Relaxed structures: Pm-3m NdB6(111) on Im-3m Mo(111)

4 cells of NdB6(111) on 7 of Mo(111), with [01-1] along [2-31]; the film is strained by +1.0% and +1.0% in the plane and −0.5% along its normal. The learned potential PET-MAD placed the film on the substrate, for up to three pairs of terminations. DFT then relaxed up to 6 Å on each side of the interface, with the rest of the substrate held and the rest of the film rigid, and the same atoms of each slab alone.

The interface (120 B, 91 Mo and 20 Nd atoms), relaxed in r2SCAN+rVV10:
231
Lattice="-2.2266 11.5695 0 -8.9062 -7.713 0 0 0 35.84" pbc="T T F"
Mo -6.674 -3.862 6.795
Mo -8.901 -0.006 6.795
Mo -4.448 -0.006 6.795
Mo -11.127 3.851 6.795
Mo -6.674 3.851 6.795
Mo -2.221 3.851 6.795
Mo -4.448 7.707 6.795
Mo -8.902 -2.574 7.514
Mo -4.449 -2.574 7.514
Mo -6.676 1.283 7.514
Mo -2.222 1.283 7.514
Mo -8.902 5.139 7.514
Mo -4.449 5.139 7.514
Mo -2.222 8.996 7.514
Mo -8.903 -5.146 8.239
Mo -6.676 -1.289 8.239
Mo -2.223 -1.289 8.239
Mo -8.903 2.567 8.239
Mo -4.45 2.567 8.239
Mo -6.676 6.424 8.239
Mo -2.223 6.424 8.239
Mo -6.677 -3.86 9.233
Mo -8.903 -0.003 9.233
Mo -4.45 -0.003 9.233
Mo -11.13 3.853 9.233
Mo -6.677 3.853 9.233
Mo -2.224 3.853 9.233
Mo -4.45 7.71 9.233
Mo -8.904 -2.572 10.129
Mo -4.451 -2.572 10.129
Mo -6.678 1.284 10.129
Mo -2.224 1.284 10.129
Mo -8.904 5.141 10.129
Mo -4.451 5.141 10.129
Mo -2.224 8.997 10.129
Mo -8.905 -5.144 11.02
Mo -6.678 -1.287 11.02
Mo -2.225 -1.287 11.02
Mo -8.905 2.569 11.02
Mo -4.452 2.569 11.02
Mo -6.678 6.426 11.02
Mo -2.225 6.426 11.02
Mo -6.68 -3.857 11.976
Mo -8.906 0 11.976
Mo -4.453 0 11.976
Mo 0 0 11.976
Mo -6.68 3.857 11.976
Mo -2.227 3.857 11.976
Mo -4.453 7.713 11.976
Mo -8.894 -2.592 12.878
Mo -4.444 -2.571 12.876
Mo -6.674 1.284 12.875
Mo -2.246 1.29 12.878
Mo -8.897 5.148 12.876
Mo -4.431 5.163 12.882
Mo -2.228 8.998 12.876
Mo -2.215 6.422 13.749
Mo -8.914 -5.14 13.75
Mo -6.687 -1.299 13.772
Mo -2.233 -1.263 13.776
Mo -8.901 2.575 13.762
Mo -4.448 2.586 13.751
Mo -6.658 6.431 13.773
Mo -8.901 -0.034 14.624
Mo -0.029 0.02 14.623
Mo -6.641 3.878 14.631
Mo -6.673 -3.905 14.683
Mo -4.494 0.028 14.685
Mo -2.222 3.858 14.689
Mo -4.405 7.741 14.692
Mo -4.447 -2.566 15.531
Mo -8.92 -2.632 15.61
Mo -6.708 1.298 15.559
Mo -2.267 1.333 15.603
Mo -8.896 5.11 15.552
Mo -4.39 5.161 15.604
Mo -2.201 9.018 15.551
Mo -8.903 2.575 16.332
Mo -6.658 -1.422 16.437
Mo -2.353 -1.222 16.439
Mo -8.912 -5.129 16.506
Mo -4.435 2.574 16.497
Mo -2.22 6.409 16.5
Mo -6.547 6.507 16.451
Mo -8.9 -0.12 17.175
Mo -0.1 0.048 17.172
Mo -6.573 3.918 17.18
Mo -6.388 -4.062 17.356
Mo -4.802 -0.144 17.405
Mo -4.396 8.091 17.404
Mo -2.219 3.851 17.568
B -7.828 -6.02 18.478
B -4.416 -3.607 18.455
B -5.37 -2.099 18.458
B -3.583 -2.022 18.46
B -5.731 2.066 18.475
B -2.014 7.785 18.479
B -0.589 2.134 18.706
B -4.527 3.299 18.699
B -1.551 6.121 18.698
B -0.115 0.554 19.148
B -9.344 -0.374 19.15
B -6.134 3.657 19.153
Nd -8.166 -2.967 19.321
Nd -2.929 0.841 19.322
Nd -4.477 5.969 19.325
Nd -8.912 2.573 19.367
B -6.103 -0.916 19.52
B -6.277 0.824 19.471
B -8.708 5.706 19.471
B -7.289 6.732 19.517
B -2.825 8.873 19.475
B -4.421 9.591 19.526
B -7.775 -0.145 19.666
B -1.509 3.11 19.717
B -3.223 3.607 19.716
B -1.936 4.84 19.715
B -7.117 4.904 19.666
B -2.921 10.651 19.664
B -6.197 -4.951 20.985
B -7.018 -0.952 21.049
B -5.636 0.134 20.991
B -7.246 0.801 21.032
B -8.202 4.888 21.03
B -3.743 8.664 20.991
B -2.361 9.728 21.035
B -1.765 -1.164 21.051
B -6.798 5.963 21.05
B -2.522 2.886 21.158
B -1.238 4.079 21.16
B -2.91 4.593 21.162
Nd -4.442 -2.574 21.387
Nd -8.906 -6.29 21.594
Nd -10.153 -0.708 21.594
Nd -5.431 3.123 21.604
B -7.103 -3.938 21.972
B -7.47 -2.217 22.034
B -2.633 -0.141 22.035
B -4.306 0.406 21.974
B -8.183 1.822 21.996
B -9.91 2.318 21.997
B -8.617 3.565 21.998
B -5.477 6.201 22.035
B -4.168 7.376 21.977
B -8.787 -3.377 22.054
B -2.977 1.581 22.055
B -3.813 5.639 22.055
B -6.773 -3.013 23.437
B -3.668 -0.339 23.441
B -9.216 1.598 23.431
B -7.903 2.782 23.428
B -9.589 3.327 23.428
B -5.134 7.202 23.44
B -8.09 -4.171 23.451
B -8.438 -2.441 23.471
B -2.338 0.813 23.471
B -4.014 1.38 23.453
B -4.796 5.475 23.473
B -3.47 6.643 23.453
Nd -6.674 -0.002 23.88
Nd -2.221 3.855 23.88
Nd -7.787 5.783 23.88
Nd -3.334 9.64 23.88
B -8.566 -5.473 24.393
B -5.445 -2.76 24.391
B -4.113 -1.616 24.393
B -9.354 -1.411 24.392
B -9.679 0.312 24.393
B -0.992 1.097 24.391
B -4.901 2.446 24.392
B -6.559 3.025 24.391
B -5.226 4.168 24.393
B -10.467 4.374 24.392
B -2.106 6.881 24.391
B -6.014 8.23 24.392
B -7.904 -6.238 25.834
B -4.788 -3.534 25.832
B -3.451 -2.381 25.834
B -5.118 -1.8 25.832
B -9.017 -0.453 25.834
B -0.335 0.322 25.832
B -0.665 2.056 25.832
B -5.901 2.251 25.832
B -4.564 3.403 25.834
B -6.231 3.985 25.832
B -1.448 6.107 25.832
B -1.778 7.841 25.832
Nd -7.784 -3.217 26.235
Nd -3.33 0.639 26.235
Nd -8.897 2.568 26.235
Nd -4.444 6.424 26.235
B -6.019 -0.757 26.799
B -7.665 -0.191 26.802
B -6.35 0.948 26.8
B -1.566 3.099 26.799
B -3.211 3.665 26.802
B -1.897 4.805 26.8
B -7.132 5.027 26.799
B -8.778 5.593 26.802
B -7.464 6.733 26.8
B -2.679 8.884 26.799
B -4.325 9.45 26.802
B -3.011 10.589 26.8
B -6.217 -5.033 28.285
B -1.764 -1.177 28.285
B -7.003 -0.942 28.281
B -5.698 0.191 28.28
B -7.33 0.751 28.285
B -2.55 2.914 28.281
B -1.245 4.047 28.28
B -2.877 4.608 28.285
B -8.116 4.842 28.281
B -6.811 5.976 28.28
B -3.663 8.699 28.281
B -2.358 9.832 28.28
Nd -8.907 -6.436 28.596
Nd -4.454 -2.579 28.596
Nd -10.02 -0.651 28.596
Nd -5.567 3.206 28.596
B -7.181 -3.919 29
B -8.705 -3.389 28.995
B -7.48 -2.334 29.001
B -2.728 -0.063 29
B -4.252 0.467 28.995
B -3.027 1.523 29.001
B -8.294 1.866 29
B -9.819 2.396 28.995
B -8.594 3.451 29.001
B -3.841 5.722 29
B -5.365 6.252 28.995
B -4.14 7.307 29.001

The strained slab of Pm-3m NdB6(111) alone (120 B and 20 Nd atoms), relaxed in r2SCAN+rVV10:
140
Lattice="-2.2266 11.5695 0 -8.9062 -7.713 0 0 0 24" pbc="T T F"
B -7.991 -6.267 6.961
B -4.763 -3.471 6.956
B -3.538 -2.411 6.961
B -5.071 -1.88 6.962
B -9.105 -0.483 6.961
B -0.31 0.385 6.956
B -0.618 1.976 6.962
B -5.877 2.314 6.956
B -4.652 3.374 6.961
B -6.184 3.904 6.962
B -1.424 6.17 6.956
B -1.731 7.761 6.962
Nd -7.796 -3.217 7.461
Nd -3.342 0.64 7.461
Nd -8.909 2.568 7.461
Nd -4.455 6.425 7.461
B -6.022 -0.777 7.712
B -7.675 -0.203 7.712
B -6.355 0.935 7.702
B -1.569 3.08 7.712
B -3.222 3.653 7.712
B -1.901 4.792 7.702
B -7.135 5.008 7.712
B -8.789 5.581 7.712
B -7.468 6.72 7.702
B -2.682 8.864 7.712
B -4.335 9.438 7.712
B -3.015 10.576 7.702
B -6.234 -5.025 9.163
B -1.781 -1.169 9.163
B -7.016 -0.971 9.164
B -5.684 0.182 9.163
B -7.347 0.76 9.163
B -2.563 2.885 9.164
B -1.231 4.039 9.163
B -2.894 4.616 9.163
B -8.13 4.814 9.164
B -6.797 5.967 9.163
B -3.677 8.67 9.164
B -2.344 9.824 9.163
Nd -8.906 -6.432 9.72
Nd -4.454 -2.577 9.72
Nd -10.02 -0.648 9.72
Nd -5.567 3.209 9.72
B -7.121 -3.993 10.121
B -8.802 -3.413 10.122
B -7.462 -2.255 10.121
B -2.668 -0.137 10.121
B -4.349 0.443 10.122
B -3.008 1.601 10.121
B -8.235 1.791 10.121
B -9.915 2.372 10.122
B -8.575 3.529 10.121
B -3.782 5.648 10.121
B -5.462 6.228 10.122
B -4.122 7.386 10.121
B -8.124 -4.178 11.552
B -6.792 -3.024 11.551
B -8.463 -2.448 11.552
B -3.671 -0.322 11.552
B -2.339 0.832 11.551
B -4.01 1.408 11.552
B -9.238 1.606 11.552
B -7.905 2.76 11.551
B -9.576 3.336 11.552
B -4.785 5.463 11.552
B -3.452 6.617 11.551
B -5.123 7.193 11.552
Nd -6.678 -0.002 11.981
Nd -2.225 3.855 11.981
Nd -7.791 5.783 11.981
Nd -3.338 9.64 11.981
B -8.57 -5.473 12.495
B -5.449 -2.76 12.493
B -4.117 -1.616 12.495
B -9.357 -1.411 12.493
B -9.683 0.312 12.495
B -0.996 1.097 12.493
B -4.904 2.446 12.493
B -6.562 3.025 12.493
B -5.23 4.168 12.495
B -10.471 4.374 12.493
B -2.109 6.881 12.493
B -6.018 8.23 12.493
B -7.907 -6.238 13.936
B -4.791 -3.534 13.934
B -3.454 -2.381 13.936
B -5.122 -1.8 13.933
B -9.021 -0.453 13.936
B -0.338 0.322 13.934
B -0.668 2.056 13.933
B -5.905 2.251 13.934
B -4.567 3.403 13.936
B -6.235 3.985 13.933
B -1.452 6.107 13.934
B -1.782 7.841 13.933
Nd -7.787 -3.217 14.337
Nd -3.334 0.639 14.337
Nd -8.9 2.568 14.337
Nd -4.447 6.424 14.337
B -6.023 -0.757 14.9
B -7.668 -0.191 14.904
B -6.354 0.948 14.902
B -1.569 3.099 14.9
B -3.215 3.665 14.904
B -1.901 4.805 14.902
B -7.136 5.027 14.9
B -8.781 5.593 14.904
B -7.467 6.733 14.902
B -2.683 8.884 14.9
B -4.328 9.45 14.904
B -3.014 10.589 14.902
B -6.221 -5.033 16.386
B -1.768 -1.177 16.386
B -7.006 -0.942 16.382
B -5.702 0.191 16.381
B -7.334 0.751 16.386
B -2.553 2.914 16.382
B -1.249 4.047 16.381
B -2.881 4.608 16.386
B -8.12 4.842 16.382
B -6.815 5.976 16.381
B -3.667 8.699 16.382
B -2.362 9.832 16.381
Nd -8.911 -6.436 16.697
Nd -4.457 -2.579 16.697
Nd -10.024 -0.651 16.697
Nd -5.571 3.206 16.697
B -7.185 -3.919 17.102
B -8.709 -3.389 17.097
B -7.484 -2.334 17.103
B -2.731 -0.063 17.102
B -4.256 0.467 17.097
B -3.031 1.523 17.103
B -8.298 1.866 17.102
B -9.822 2.396 17.097
B -8.597 3.451 17.103
B -3.845 5.722 17.102
B -5.369 6.252 17.097
B -4.144 7.308 17.103
